Relaxed structures: amorphous Ge48Te52 oxide

A learned potential made each cell by melting and quenching, and DFT then relaxed it at 0 K.

A cell of the glass, with its volume free (Ge16O66Te17), relaxed in r2SCAN+rVV10:
99
Lattice="11.3671 0 0 0 11.3671 0 0 0 11.3671" pbc="T T T"
Ge 5.075 1.717 0.086
Te 6.906 6.977 0.112
O 1.746 0.48 0.293
O 6.47 5.18 0.254
Te 10.486 9.828 0.556
O 4.162 3.163 0.731
O 5.223 7.691 0.832
O 9.929 7.939 0.811
Ge 3.577 7.103 0.915
O 8.092 10.818 0.855
Te 0.852 1.885 1.317
O 0.826 9.51 1.267
O 10.562 1.06 1.379
O 6.309 1.591 1.547
O 3.942 0.727 1.64
O 3.381 5.502 1.578
O 8.23 3.309 1.669
Te 9.73 4.409 1.665
Te 2.446 10.683 1.686
Ge 4.238 4.093 2.207
O 8.754 5.947 2.188
O 2.667 7.86 2.269
O 0.176 6.452 2.373
O 9.764 9.83 2.476
Ge 7.819 10.11 2.502
O 6.04 10.33 2.492
O 7.758 8.307 2.621
Te 9.633 7.657 2.716
Ge 6.823 2.834 2.842
O 5.843 4.359 2.835
O 1.469 0.435 2.857
Ge 5.227 0.485 2.879
O 2.965 3.532 3.258
O 10.338 3.977 3.454
Te 1.712 6.595 3.489
O 5.557 1.917 3.831
O 4.078 10.981 4.113
O 7.947 10.968 4.07
Te 5.282 7.67 4.228
O 7.903 2.783 4.293
O 0.914 2.683 4.585
Ge 9.595 2.926 4.63
O 0.873 7.999 4.569
O 10.167 1.22 4.849
O 3.63 7.017 4.808
Ge 2.684 3.413 4.998
O 6.481 6.543 5.065
Ge 9.199 11.127 5.228
O 10.497 9.961 5.361
Te 1.091 1.088 5.524
O 5.503 9.071 5.582
O 4.208 4.028 5.737
O 2.879 1.718 5.753
O 1.92 4.846 5.836
O 9.628 7.223 5.829
Ge 10.997 8.326 5.78
Te 4.522 10.674 5.931
O 5.977 0.459 6.017
O 9.802 3.664 6.195
Te 6.167 4.633 6.247
O 8.632 11.287 6.89
Ge 3.269 5.184 7.023
O 0.476 1.844 7.212
O 7.752 5.409 7.243
O 4.975 5.812 7.205
Ge 8.552 6.922 7.227
O 0.345 8.401 7.37
O 7.6 8.356 7.502
Ge 10.691 3.134 7.595
Te 7.065 0.59 7.791
O 6.082 3.442 7.832
O 2.484 6.487 8.044
O 2.907 3.728 8.078
O 6.08 10.377 8.119
O 11.334 4.574 8.389
O 4.641 8.377 8.447
O 9.536 2.464 8.729
O 9.625 6.894 8.651
Ge 6.356 8.575 8.745
Te 0.508 9.867 8.652
Ge 3.146 7.754 9.033
O 2.299 9.336 8.979
O 8.026 0.18 9.562
Te 6.528 4.23 9.627
O 6.509 6.885 9.606
Te 10.782 5.872 9.704
O 4.656 4.752 9.848
O 10.817 0.219 9.867
Te 3.103 3.645 9.943
O 3.833 1.917 9.99
O 11.182 8.851 10.029
O 6.4 2.543 10.448
O 6.916 9.142 10.367
Te 9.86 1.659 10.489
O 9.442 5.032 10.66
O 2.845 7.215 10.706
Ge 7.023 10.83 10.832
O 5.401 0.043 10.902
O 0.18 2.642 10.891

A cell of the glass, with its volume free (Ge16O66Te17), relaxed in r2SCAN+rVV10:
99
Lattice="11.4182 0 0 0 11.4182 0 0 0 11.4182" pbc="T T T"
O 10.395 3.483 0.066
O 1.671 1.485 0.19
Ge 0.62 3.008 0.397
O 1.427 7.299 0.36
O 1.817 4.375 0.622
O 6.445 10.058 0.775
Te 8.663 3.528 1.059
Te 11.258 6.452 1.081
Ge 7.928 9.203 1.078
Ge 5.094 11.091 1.056
O 10.776 11.045 1.155
O 5.497 1.347 1.282
O 4.468 4.005 1.338
O 5.098 6.806 1.418
O 7.735 7.459 1.371
O 10.462 8.174 1.444
Te 2.665 8.192 1.594
O 1.503 9.653 1.833
O 9.168 1.896 1.952
O 0.43 2.759 2.229
Ge 5.509 2.84 2.206
Ge 11.169 9.631 2.206
O 9.417 4.747 2.306
O 7.095 3.422 2.444
O 4.208 10.352 2.413
Ge 6.434 7.053 2.523
O 8.714 9.959 2.456
O 1.194 6.978 2.838
Te 2.607 2.93 3.054
Te 10.455 1.49 3.283
O 6.349 8.513 3.447
O 4.475 2.74 3.654
O 6.244 5.75 3.691
Ge 5.083 9.679 3.872
O 10.977 9.79 3.921
O 6.36 11.028 3.919
O 2.334 4.545 4.017
Ge 8.071 10.642 3.95
O 3.683 8.384 4.053
Ge 1.245 5.933 4.214
O 8.936 0.694 4.301
Te 9.298 4.665 4.419
O 8.764 6.857 4.442
O 2.093 1.85 4.543
O 10.299 2.935 4.487
O 11.024 5.452 4.594
O 8.363 9.556 5.318
O 2.044 9.849 5.383
O 4.473 0.571 5.56
Te 6.181 6.063 5.626
O 1.729 6.895 5.582
Te 9.538 8.081 5.648
O 5.059 9.514 5.707
Te 0.604 10.96 5.696
O 6.02 4.181 5.79
O 4.359 6.394 5.794
Te 3.184 8.145 5.89
Ge 3.066 1.472 6.021
O 9.211 4.614 6.453
Te 5.723 11.037 6.788
O 1.739 0.693 6.884
O 3.589 2.896 6.899
Ge 5.322 3.211 7.129
O 8.45 7.625 7.08
O 11.261 10.11 7.197
O 6.302 1.803 7.38
O 10.895 6.212 7.915
O 9.24 2.337 8.108
Te 10.106 4.289 8.07
O 6.386 9.274 8.087
O 4.356 11.12 8.081
O 1.656 8.339 8.209
O 6.579 6.35 8.354
O 5.387 4.232 8.521
Ge 0.602 9.758 8.847
Te 7.458 7.975 8.861
Te 7.933 1.437 9.073
O 8.685 4.976 9.09
Ge 6.913 4.697 9.296
Te 0.684 6.857 9.25
O 2.095 10.518 9.597
O 11.018 11.08 9.63
O 11.107 8.451 9.666
Te 3.852 9.727 9.678
Te 2.237 1.736 9.794
O 0.912 3.063 9.834
O 7.201 2.919 9.939
O 3.663 2.929 10.263
O 5.956 8.006 10.333
O 3.849 5.842 10.63
O 8.943 1.036 10.744
O 10.761 6.189 10.691
O 4.346 11.206 10.839
O 6.599 5.275 10.942
Ge 9.946 11.007 11.002
Ge 5.404 6.566 11.114
O 8.841 9.611 11.051
Ge 3.458 4.297 11.354
O 3.465 8.801 11.377

A cell of the glass, with its volume free (Ge16O66Te17), relaxed in r2SCAN+rVV10:
99
Lattice="11.378 0 0 0 11.378 0 0 0 11.378" pbc="T T T"
O 10.514 2.082 0.185
O 6.823 5.165 0.297
O 3.701 8.008 0.327
O 8.938 11.376 0.354
Te 2.992 0.986 0.46
O 2.761 10.389 0.539
Te 9.235 9.438 0.6
O 0.207 4.844 0.902
Te 2.633 6.533 0.904
O 7.861 2.472 0.951
O 5.11 2.962 0.998
O 0.991 7.687 1.05
Ge 8.315 4.474 1.28
O 4.658 0.331 1.449
Te 4.409 9.757 1.383
Te 9.387 1.448 1.582
O 1.567 1.048 1.828
O 6.237 7.472 1.779
O 10.727 9.826 1.771
O 9.189 6.014 1.958
Ge 6.29 2.746 2.327
O 9.738 3.59 2.282
Te 1.002 9.008 2.448
O 7.162 4.234 2.662
Te 10.673 5.185 2.809
O 2.77 7.713 2.883
O 7.108 1.254 2.995
O 2.439 3.052 3.303
O 3.993 5.489 3.514
O 7.941 8.741 3.52
Ge 1.766 1.426 3.604
O 11.273 1.487 3.742
O 5.176 2.724 3.747
O 0.06 7.972 3.72
Te 7.171 7.013 3.839
O 2.805 11.327 3.8
Ge 3.841 3.823 4.039
O 5.537 10.65 4.118
Ge 3.718 7.196 4.289
O 9.663 4.999 4.515
O 5.453 7.593 4.472
O 8.309 11.01 4.625
Te 6.716 0.615 4.76
Ge 3.902 10.55 4.931
O 3.368 8.92 5.13
Ge 8.369 9.228 5.282
O 0.974 4.689 5.394
O 1.545 1.47 5.55
O 7.863 7.474 5.609
Te 11.062 1.24 5.66
O 3.665 3.815 5.794
O 2.972 6.585 5.843
Te 0.302 8.43 5.821
O 10.095 9.476 5.775
Ge 10.708 5.081 5.925
O 10.73 6.886 6.023
O 10.363 2.954 6.189
O 4.375 0.115 6.311
Ge 2.442 4.939 6.322
O 7.392 9.871 6.685
O 10.439 4.926 7.646
Te 4.707 7.424 7.558
O 0.784 8.035 7.829
O 0.004 1.645 7.981
O 2.115 4.892 8.01
Ge 4.076 0.045 8.099
O 2.823 1.296 8.106
O 3.39 9.738 8.13
Ge 10.501 3.218 8.171
O 4.827 5.659 8.279
O 8.864 8.12 8.269
Ge 7.455 9.189 8.286
O 0.877 10.549 8.301
O 5.872 11.346 8.374
O 8.87 2.838 8.7
O 6.017 8.219 8.712
Ge 1.31 0.798 8.808
O 3.249 7.392 8.782
O 8.029 5.678 8.939
Te 1.818 9 9.064
Ge 3.244 5.37 9.307
O 0.107 3.73 9.627
Te 9.435 6.901 9.598
Ge 8.044 4.056 9.673
O 7.661 10.182 9.722
O 6.435 3.361 9.813
O 3.701 3.742 9.983
O 4.218 0.25 10.069
Te 6.197 0.052 10.287
O 1.334 0.867 10.543
O 2.026 6.031 10.497
O 10.285 8.94 10.548
Ge 5.209 3.995 10.943
O 9.127 4.416 11.038
O 8.259 7.37 11.012
O 4.563 5.689 11.191
Te 0.64 3.275 11.346
O 5.71 9.769 11.327
Te 6.207 6.994 11.365

A cell of the glass, with its volume free (Ge16O66Te17), relaxed in r2SCAN+rVV10:
99
Lattice="11.403 0 0 0 11.403 0 0 0 11.403" pbc="T T T"
Ge 9.315 0.143 0.121
O 7.416 6.404 0.067
Ge 1.928 7.939 0.245
Te 5.477 7.209 0.531
O 1.99 9.83 0.525
O 4.974 5.241 0.609
O 3.595 7.665 0.67
O 4.908 11.362 0.772
O 7.765 0.047 0.899
O 9.356 3.88 1.084
Te 7.347 3.586 1.284
Ge 10.472 7.404 1.279
O 10.589 0.189 1.362
Te 1.945 1.897 1.468
O 2.712 3.612 1.491
O 9.834 9.023 1.54
O 0.785 7.596 1.568
Ge 4.315 4.224 1.868
O 5.488 2.94 2.017
O 7.361 5.132 2.409
Ge 4.555 11.337 2.48
O 10.018 6.368 2.619
O 3.229 1.062 2.734
Te 10.711 10.312 2.748
O 7.894 2.484 2.782
O 0.846 2.298 2.947
O 4.108 9.717 3.01
O 5.979 0.283 3.438
O 4.12 4.981 3.451
O 9.014 10.276 3.567
Te 8.908 5.28 3.696
Ge 6.745 1.772 3.922
O 10.583 0.682 4.052
O 5.722 7.812 4.433
O 8.118 6.764 4.502
Ge 0.657 1.716 4.642
Ge 4.435 8.973 4.56
O 5.414 2.638 4.74
Te 1.319 7.27 5.039
Ge 9.096 11.386 5.022
O 6.374 5.068 5.095
O 3.073 7.962 5.056
O 7.932 1.311 5.167
Te 4.634 4.322 5.207
O 10.632 5.616 5.18
O 2.172 2.631 5.283
O 10.843 2.79 5.424
O 1.36 0.21 5.499
Ge 6.528 6.782 5.618
O 4.595 10.159 5.818
O 7.906 10.16 5.857
O 0.567 8.675 6.113
Te 8.988 8.636 6.192
O 10.299 10.595 6.163
O 1.635 6.035 6.347
Te 3.281 1.452 6.424
Te 11.041 4.345 6.495
Ge 0.735 10.408 6.683
O 7.474 7.66 6.819
O 5.197 6.473 6.944
O 9.22 4.214 6.999
O 4.337 2.923 7.136
O 6.839 3.92 7.583
O 2.306 10.137 7.62
O 1.997 1.635 7.788
Te 4.264 9.622 7.77
O 4.531 0.115 7.991
Te 6.687 0.213 8.065
O 9.418 8.861 8.065
O 8.66 0.305 8.173
O 6.398 9.786 8.184
O 0.083 10.844 8.335
Ge 8.426 4.324 8.634
Ge 4.738 6.333 8.62
O 3.063 6.893 8.598
Ge 9.805 10.498 8.644
O 8.397 6.104 8.839
Te 5.698 3.16 8.876
O 1.898 4.362 8.897
Te 1.374 6.22 9.077
O 4.703 4.702 9.262
Te 1.381 2.567 9.456
O 10.015 4.047 9.536
O 3.799 9.78 9.814
O 7.376 3.566 9.919
O 5.499 7.243 9.926
O 6.556 0.427 9.966
O 1.301 8.544 9.957
Te 2.031 10.356 10.075
Te 8.307 7.414 10.189
O 2.859 2.097 10.42
O 9.659 10.245 10.39
O 9.6 1.617 10.66
O 1.654 6.214 10.916
O 10.023 6.923 11.046
Ge 10.172 3.235 11.095
O 0.505 3.14 11.397
O 6.549 9.074 11.378
Ge 6.37 10.779 11.394
